Relaxed point defects in MgZn4Te5 (I-4)

Each is one defect in a periodic cell, named by the atoms that it adds and removes. Nearby atoms may have rearranged, and its site needn't be the most stable one. Unless it was free, the lattice is the bulk crystal's, which may come from another functional.

Mg in place of one Te atom (Mg6Te24Zn20, charge +3, atomic moments summing to 0.3 μB), relaxed in r2SCAN+rVV10:
50
Lattice="0 9.7226 0 -9.7226 0 0 -4.8613 4.8613 15.3982" pbc="T T T"
Te -5.859 2.815 1.46
Te -3.814 6.858 1.493
Te -1.989 1.005 1.553
Te -7.679 8.677 1.561
Mg -1.49 5.574 2.741
Zn -6.765 10.649 3.034
Mg -4.968 4.839 3.053
Zn -2.959 8.847 3.074
Zn -1.096 2.615 3.324
Zn -8.547 7.108 3.38
Te -8.646 2.032 4.513
Te -10.771 7.75 4.6
Te -4.875 9.72 4.603
Te -2.905 3.889 4.706
Te -6.841 5.839 4.769
Zn -7.822 3.869 6.227
Zn -5.79 7.822 6.2
Mg -9.618 9.814 6.233
Zn -11.62 5.818 6.293
Zn -3.933 11.521 6.256
Te -5.862 2.856 7.625
Te -3.836 6.869 7.644
Te -9.701 4.847 7.727
Te -7.677 8.692 7.774
Te -11.698 10.718 7.756
Zn -10.669 2.923 9.24
Mg -4.838 4.85 9.243
Zn -8.728 6.775 9.247
Zn -12.623 8.735 9.24
Zn -6.755 10.685 9.227
Te -10.707 7.694 10.699
Te -4.829 9.723 10.733
Te -8.674 11.727 10.678
Te -12.549 3.821 10.816
Te -6.845 5.869 10.828
Zn -5.795 7.817 12.215
Zn -3.863 11.614 12.236
Zn -7.778 3.889 12.25
Zn -11.599 5.78 12.25
Mg -9.664 9.71 12.252
Te -13.581 6.799 13.696
Te -5.806 12.608 13.727
Te -9.678 4.844 13.827
Te -7.675 8.632 13.902
Te -11.692 10.749 13.875
Zn -12.231 8.521 14.971
Zn -7.064 10.826 15.014
Zn -10.695 12.687 15.295
Mg -14.548 4.857 15.376
Zn -8.767 6.746 15.373

Mg in place of one Te atom (Mg6Te24Zn20, charge -1, atomic moments summing to 0.5 μB), relaxed in r2SCAN+rVV10:
50
Lattice="0 9.7226 0 -9.7226 0 0 -4.8613 4.8613 15.3982" pbc="T T T"
Zn -3.93 1.945 0.071
Zn -8.937 5.239 0.567
Te -5.961 2.936 1.365
Te -3.689 6.745 1.376
Te -1.965 0.951 1.569
Te -7.611 8.721 1.645
Mg -1.1 5.472 2.395
Zn -8.143 6.242 2.655
Zn -6.617 1.04 2.973
Mg -4.8 4.755 3.014
Zn -2.905 8.672 3.031
Zn -10.657 2.825 3.073
Te -10.611 7.568 4.4
Te -8.626 1.978 4.503
Te -4.797 9.688 4.59
Te -2.832 3.784 4.737
Te -6.679 5.81 4.779
Mg -9.68 9.665 6.046
Zn -11.611 5.839 6.142
Zn -7.778 3.848 6.156
Zn -5.779 7.831 6.184
Zn -3.905 11.554 6.218
Te -3.801 6.866 7.638
Te -5.884 2.786 7.671
Te -9.7 4.84 7.686
Te -11.663 10.684 7.736
Te -7.724 8.7 7.75
Zn -10.669 2.924 9.235
Mg -4.828 4.826 9.212
Zn -8.772 6.777 9.238
Zn -2.927 8.752 9.261
Zn -6.803 10.642 9.307
Te -10.749 7.693 10.73
Te -12.544 3.862 10.836
Te -6.854 5.858 10.763
Te -4.854 9.698 10.801
Te -8.768 11.671 10.767
Zn -7.844 3.936 12.251
Zn -5.787 7.693 12.342
Zn -13.607 11.683 12.316
Zn -11.75 5.871 12.414
Mg -9.889 9.704 12.429
Te -5.906 12.656 13.691
Te -9.715 4.886 13.843
Te -7.778 8.643 13.824
Te -13.56 7.019 13.911
Te -11.906 10.716 14.09
Zn -6.368 10.432 15.11
Mg -14.467 4.863 15.333
Zn -10.687 12.692 15.336

Mg in place of one Te atom (Mg6Te24Zn20, charge -3, atomic moments summing to 0.4 μB), loosely relaxed in r2SCAN+rVV10:
50
Lattice="0 9.7226 0 -9.7226 0 0 -4.8613 4.8613 15.3982" pbc="T T T"
Zn -3.795 1.767 0.042
Mg -0.094 9.68 0.022
Zn -5.932 7.791 0.07
Zn -8.204 3.541 0.516
Mg -9.126 6.11 0.617
Zn -1.945 5.069 0.785
Te -5.771 2.791 1.455
Te -3.947 6.839 1.492
Te -1.936 1.079 1.7
Te -7.824 8.653 1.699
Zn -9.876 4.176 2.188
Zn -2.954 8.769 2.986
Zn -6.788 1.028 3.127
Mg -4.866 4.819 3.151
Zn -9.073 6.214 3.307
Te -8.809 2.185 4.353
Te -2.777 3.824 4.632
Te -10.82 7.79 4.642
Te -4.869 9.723 4.643
Te -6.83 5.89 4.799
Mg -9.705 9.893 6.021
Zn -3.906 2.011 6.103
Zn -7.82 3.837 6.111
Zn -2.042 5.813 6.111
Zn -5.823 7.832 6.207
Te -5.916 2.812 7.659
Te -9.769 4.849 7.677
Te -3.876 6.871 7.714
Te -7.79 8.747 7.741
Te -11.739 10.743 7.751
Zn -10.687 2.922 9.232
Mg -4.908 4.826 9.246
Zn -8.78 6.762 9.197
Zn -2.935 8.778 9.254
Zn -6.789 10.644 9.272
Te -10.742 7.704 10.72
Te -8.729 11.696 10.747
Te -12.6 3.811 10.831
Te -6.911 5.853 10.844
Te -4.869 9.701 10.822
Zn -11.65 5.783 12.32
Zn -5.856 7.765 12.384
Mg -9.753 9.697 12.388
Zn -3.928 11.668 12.397
Zn -7.78 13.585 12.375
Te -13.575 6.775 13.772
Te -9.758 4.788 13.872
Te -7.771 8.637 13.935
Te -5.946 12.423 13.901
Te -11.797 10.655 13.991

Zn in place of one Te atom (Mg5Te24Zn21, charge -2), relaxed in r2SCAN+rVV10:
50
Lattice="0 9.7226 0 -9.7226 0 0 -4.8613 4.8613 15.3982" pbc="T T T"
Zn -1.853 5.987 0.134
Zn -7.705 4.772 1.134
Te -4.071 6.864 1.393
Te -5.873 2.871 1.521
Te -2.065 0.952 1.617
Zn -10.159 4.907 1.623
Te -7.786 8.866 1.576
Zn -8.465 6.558 2.683
Zn -10.417 2.937 2.875
Zn -2.956 8.617 2.972
Mg -4.752 4.814 3.136
Zn -6.721 10.702 3.131
Te -10.621 7.471 4.271
Te -8.675 1.887 4.631
Te -4.8 9.649 4.628
Te -2.755 3.707 4.67
Te -6.806 5.836 4.733
Zn -11.61 5.755 6.036
Mg -9.759 9.504 6.015
Zn -7.806 3.846 6.156
Zn -5.801 7.769 6.19
Zn -3.89 11.611 6.162
Te -3.771 6.83 7.602
Te -5.873 2.823 7.657
Te -9.728 4.844 7.698
Te -7.741 8.689 7.747
Te -11.686 10.659 7.719
Zn -10.708 2.91 9.217
Mg -4.847 4.853 9.229
Zn -8.782 6.78 9.242
Zn -2.958 8.745 9.238
Zn -6.835 10.681 9.254
Te -10.768 7.714 10.729
Te -8.781 11.693 10.739
Te -6.871 5.903 10.807
Te -4.9 9.705 10.763
Te -12.591 3.82 10.856
Zn -7.862 3.945 12.256
Zn -11.796 5.878 12.38
Zn -5.827 7.779 12.395
Mg -9.835 9.716 12.438
Zn -3.967 11.631 12.359
Te -5.968 12.654 13.716
Te -9.762 4.935 13.811
Te -13.565 7.046 13.902
Te -7.733 8.783 13.934
Te -11.875 10.726 14.04
Mg -4.939 4.959 15.294
Zn -10.836 12.788 15.318
Zn -8.738 6.831 15.382

Zn in place of one Te atom (Mg5Te24Zn21, charge -4), loosely relaxed in r2SCAN+rVV10:
50
Lattice="0 9.7226 0 -9.7226 0 0 -4.8613 4.8613 15.3982" pbc="T T T"
Zn -1.87 5.823 0.03
Zn -6.395 8.061 0.019
Zn -3.844 1.856 0.067
Mg -8.935 9.255 0.601
Te -3.879 6.922 1.311
Te -1.888 0.907 1.545
Te -5.819 2.934 1.464
Te -9.714 4.752 1.529
Zn -7.028 8.372 2.289
Zn -7.442 0.978 2.472
Zn -9.101 7.222 2.49
Mg -4.932 5.043 3.018
Zn -3.063 8.779 3.033
Zn -1.062 2.883 3.065
Te -10.864 7.69 4.545
Te -5.01 9.818 4.506
Te -8.769 2.103 4.603
Te -7.022 5.971 4.585
Te -2.963 3.865 4.663
Zn -5.845 7.837 5.992
Mg -9.725 9.7 6.043
Zn -7.729 3.991 6.123
Zn -1.982 5.813 6.148
Zn -3.888 11.533 6.109
Te -5.857 2.834 7.646
Te -3.926 6.875 7.621
Te -9.744 4.861 7.704
Te -7.736 8.695 7.734
Te -11.673 10.719 7.768
Mg -4.855 4.842 9.241
Zn -8.766 6.769 9.238
Zn -2.96 8.749 9.209
Zn -6.765 10.661 9.219
Zn -10.653 2.93 9.257
Te -10.76 7.694 10.705
Te -8.663 11.72 10.741
Te -6.844 5.884 10.845
Te -4.871 9.684 10.783
Te -12.563 3.827 10.851
Mg -9.685 9.674 12.323
Zn -11.612 5.815 12.394
Zn -5.707 7.74 12.424
Zn -3.91 11.602 12.361
Zn -7.692 13.606 12.39
Te -9.657 4.833 13.837
Te -13.579 6.646 13.925
Te -7.679 8.67 13.916
Te -11.712 10.657 13.854
Te -5.759 12.641 13.882
Zn -12.649 8.685 15.337

Zn in place of one Te atom (Mg5Te24Zn21, charge -3, atomic moments summing to 0.5 μB), relaxed in r2SCAN+rVV10:
50
Lattice="0 9.7226 0 -9.7226 0 0 -4.8613 4.8613 15.3982" pbc="T T T"
Zn -3.829 1.941 0.014
Zn -1.83 5.932 0.09
Zn -7.928 4.465 0.877
Te -4.022 6.872 1.397
Te -5.814 2.862 1.497
Te -2.017 0.94 1.645
Zn -10.176 4.869 1.591
Te -7.772 8.789 1.619
Zn -8.552 6.367 2.6
Zn -10.402 2.979 2.909
Zn -2.931 8.623 3.018
Zn -6.702 0.973 3.078
Mg -4.76 4.826 3.111
Te -10.647 7.583 4.4
Te -8.642 1.902 4.627
Te -4.81 9.67 4.644
Te -2.776 3.745 4.696
Te -6.813 5.851 4.697
Zn -7.793 3.884 6.124
Zn -1.911 5.809 6.051
Mg -9.788 9.592 6.074
Zn -5.828 7.768 6.167
Zn -3.918 11.657 6.164
Te -3.816 6.847 7.625
Te -5.899 2.842 7.676
Te -9.73 4.858 7.691
Te -7.749 8.701 7.759
Te -11.724 10.708 7.761
Zn -10.698 2.941 9.233
Mg -4.861 4.864 9.24
Zn -8.779 6.782 9.244
Zn -2.974 8.753 9.24
Zn -6.824 10.678 9.259
Te -10.775 7.712 10.715
Te -8.76 11.712 10.733
Te -12.592 3.844 10.849
Te -6.866 5.919 10.821
Te -4.894 9.721 10.789
Zn -7.848 3.951 12.27
Zn -11.784 5.876 12.384
Zn -5.819 7.794 12.425
Mg -9.827 9.727 12.389
Zn -3.924 11.65 12.372
Te -5.941 12.667 13.723
Te -9.752 4.925 13.823
Te -13.546 7.038 13.908
Te -7.765 8.766 13.904
Te -11.81 10.74 13.988
Mg -4.88 4.941 15.347
Zn -10.811 12.762 15.352

One interstitial Mg atom (Mg11Te50Zn40, charge +2), relaxed in r2SCAN+rVV10:
101
Lattice="-9.7226 9.7226 6.1593 4.8613 14.5839 3.0796 -9.7226 0 -12.3186" pbc="T T T"
Zn -10.654 2.94 -9.28
Zn -6.761 10.701 -9.251
Zn -8.74 6.774 -9.248
Te -8.71 2.009 -7.774
Te -10.728 7.711 -7.788
Te -8.697 11.736 -7.777
Te -14.579 9.702 -7.703
Te -4.855 9.726 -7.694
Te -6.864 5.875 -7.622
Te -6.876 15.599 -7.631
Zn -7.806 3.891 -6.172
Zn -15.565 7.804 -6.154
Zn -5.879 7.84 -6.174
Mg -9.688 9.708 -6.2
Zn -13.657 11.642 -6.184
Zn -3.877 11.643 -6.167
Zn -7.758 13.597 -6.192
Zn -11.671 15.576 -6.18
Zn -11.611 5.871 -6.142
Te -5.867 2.859 -4.708
Te -13.584 6.847 -4.7
Te -15.603 12.575 -4.689
Te -5.862 12.579 -4.698
Te -13.581 16.587 -4.707
Te -9.717 4.849 -4.624
Te -3.941 6.915 -4.617
Te -11.772 10.632 -4.615
Te -2.006 10.741 -4.55
Te -9.718 14.575 -4.606
Te -7.678 18.518 -4.623
Te -7.73 8.716 -4.522
Te -11.731 20.448 -4.541
Zn -10.775 12.512 -3.208
Zn -8.674 16.643 -3.209
Zn -8.755 6.758 -3.068
Zn -12.697 8.698 -3.055
Zn -16.508 10.686 -3.088
Zn -6.728 10.693 -3.113
Zn -0.964 12.673 -3.073
Mg -14.613 14.605 -3.107
Mg -4.828 14.569 -3.104
Zn -12.723 18.481 -3.123
Mg -4.886 4.828 -3.044
Zn -2.93 8.798 -3.046
Te -10.732 7.711 -1.615
Te -1.005 7.714 -1.615
Te -8.716 11.746 -1.609
Te -10.734 17.415 -1.618
Te -2.846 3.848 -1.469
Te -6.878 5.871 -1.459
Te -14.59 9.723 -1.546
Te -4.87 9.731 -1.526
Te -12.558 13.577 -1.466
Te -2.85 13.578 -1.465
Mg -9.72 14.579 -1.54
Te -6.885 15.588 -1.463
Te -12.581 23.297 -1.474
Mg -0.005 0 -0.004
Zn -1.908 5.833 -0.007
Zn -5.835 7.804 0.003
Mg -9.745 9.688 0.029
Mg 0.021 9.722 -0.002
Zn -13.621 11.588 0.034
Zn -3.836 11.624 -0.006
Zn 1.905 13.594 0.007
Zn -1.895 15.557 -0.011
Zn -5.82 17.573 0.041
Mg -9.706 19.461 0.034
Zn -7.654 13.536 0.136
Zn -11.788 15.635 0.131
Te -3.84 6.876 1.449
Te -3.839 16.589 1.449
Te 0.011 4.869 1.526
Te -5.778 12.535 1.549
Te -9.72 14.586 1.53
Te 0.002 14.585 1.534
Te -7.719 8.697 1.609
Te 2.014 8.714 1.619
Te -11.733 10.72 1.62
Te -1.982 10.731 1.617
Te -7.707 18.445 1.623
Mg -4.898 4.887 3.035
Zn -2.941 8.75 3.064
Zn -6.796 10.645 3.107
Zn -10.713 12.624 3.102
Zn -0.956 12.675 3.072
Mg -4.821 14.625 3.116
Zn -8.725 16.545 3.108
Zn 0.967 16.495 3.072
Zn -2.961 18.475 3.075
Zn -6.763 20.429 3.099
Te -8.71 11.734 4.544
Te -1.017 17.429 4.538
Te -8.71 21.452 4.542
Te -4.859 19.439 4.621
Te -2.83 13.56 4.705
Te -6.864 15.596 4.69
Zn -7.807 13.617 6.15
Zn -5.849 17.548 6.156
Zn -3.901 21.349 6.166
Te -5.869 22.302 7.623

One interstitial Zn atom (Mg10Te50Zn41, charge +2), relaxed in r2SCAN+rVV10:
101
Lattice="-9.7226 9.7226 6.1593 4.8613 14.5839 3.0796 -9.7226 0 -12.3186" pbc="T T T"
Zn -10.547 2.871 -9.394
Zn -8.736 6.777 -9.232
Zn -6.795 10.681 -9.248
Te -8.718 2.009 -7.759
Te -10.733 7.725 -7.787
Te -8.713 11.725 -7.778
Te -4.883 9.734 -7.686
Te -6.868 5.877 -7.623
Te -6.892 15.575 -7.637
Zn -7.793 3.901 -6.167
Zn -11.524 5.849 -6.171
Zn -5.849 7.806 -6.156
Mg -9.704 9.718 -6.16
Zn -7.804 13.587 -6.162
Zn -11.645 15.539 -6.176
Zn -15.571 7.918 -6.146
Zn -13.62 11.649 -6.148
Zn -3.908 11.639 -6.145
Te -5.876 2.858 -4.693
Te -13.553 6.859 -4.672
Te -3.857 6.89 -4.686
Te -15.595 12.586 -4.687
Te -5.879 12.575 -4.689
Te -13.57 16.577 -4.702
Te -9.701 4.846 -4.605
Te -11.727 10.728 -4.555
Te -9.736 14.557 -4.637
Te -7.727 18.416 -4.568
Te -11.716 20.467 -4.56
Te -7.71 8.714 -4.542
Te -2.039 10.755 -4.519
Mg -4.86 4.856 -3.076
Zn -8.736 6.784 -3.086
Zn -2.946 8.756 -3.058
Zn -16.497 10.713 -3.09
Zn -6.77 10.695 -3.078
Zn -10.681 12.66 -3.064
Mg -14.595 14.591 -3.072
Mg -4.864 14.571 -3.079
Zn -8.733 16.387 -3.071
Zn -12.779 18.457 -3.086
Zn -9.712 19.446 -3.077
Zn -0.973 12.671 -3.042
Zn -12.598 8.902 -2.924
Te -10.719 7.695 -1.598
Te -1.008 7.718 -1.615
Te -8.705 11.723 -1.615
Te -10.744 17.45 -1.595
Te -2.851 3.846 -1.474
Te -6.867 5.873 -1.475
Te -14.61 9.737 -1.516
Te -4.859 9.73 -1.538
Te -12.574 13.576 -1.479
Te -2.862 13.575 -1.463
Te -6.858 15.592 -1.453
Te -12.588 23.299 -1.449
Zn -1.91 5.829 -0.033
Zn -5.827 7.81 -0.027
Mg -9.72 9.737 0.006
Mg -0.003 9.724 -0.001
Zn -13.609 11.65 0.032
Zn -3.888 11.639 0.006
Zn -7.803 13.595 -0.006
Zn 1.911 13.619 -0.01
Zn -1.907 15.551 -0.006
Zn -5.818 17.524 0.013
Mg -9.724 19.449 0.144
Zn -11.7 15.409 0.155
Te -3.83 6.894 1.432
Te 0.009 4.885 1.522
Te -5.87 12.579 1.466
Te 0.003 14.573 1.533
Te -3.842 16.58 1.46
Te -7.686 8.725 1.608
Te 1.999 8.705 1.612
Te -11.719 10.735 1.615
Te -2.002 10.739 1.608
Te -9.688 14.573 1.564
Te -7.686 18.411 1.64
Mg -4.863 4.86 2.934
Zn 0.968 16.492 3.049
Zn -2.947 18.473 3.046
Zn -2.937 8.764 3.055
Zn -6.772 10.718 3.084
Zn -10.687 12.656 3.099
Zn -0.969 12.67 3.077
Mg -4.854 14.581 3.08
Zn -8.744 16.492 3.116
Zn -6.787 20.413 3.096
Te -1.028 17.402 4.515
Te -4.841 9.738 4.607
Te -8.703 11.729 4.554
Te -4.858 19.412 4.611
Te -8.704 21.451 4.554
Te -2.852 13.558 4.692
Te -6.852 15.594 4.7
Zn -4.029 21.436 6.016
Zn -7.793 13.613 6.147
Mg -9.715 9.729 6.151
Zn -5.847 17.524 6.177
Te -5.871 22.293 7.64
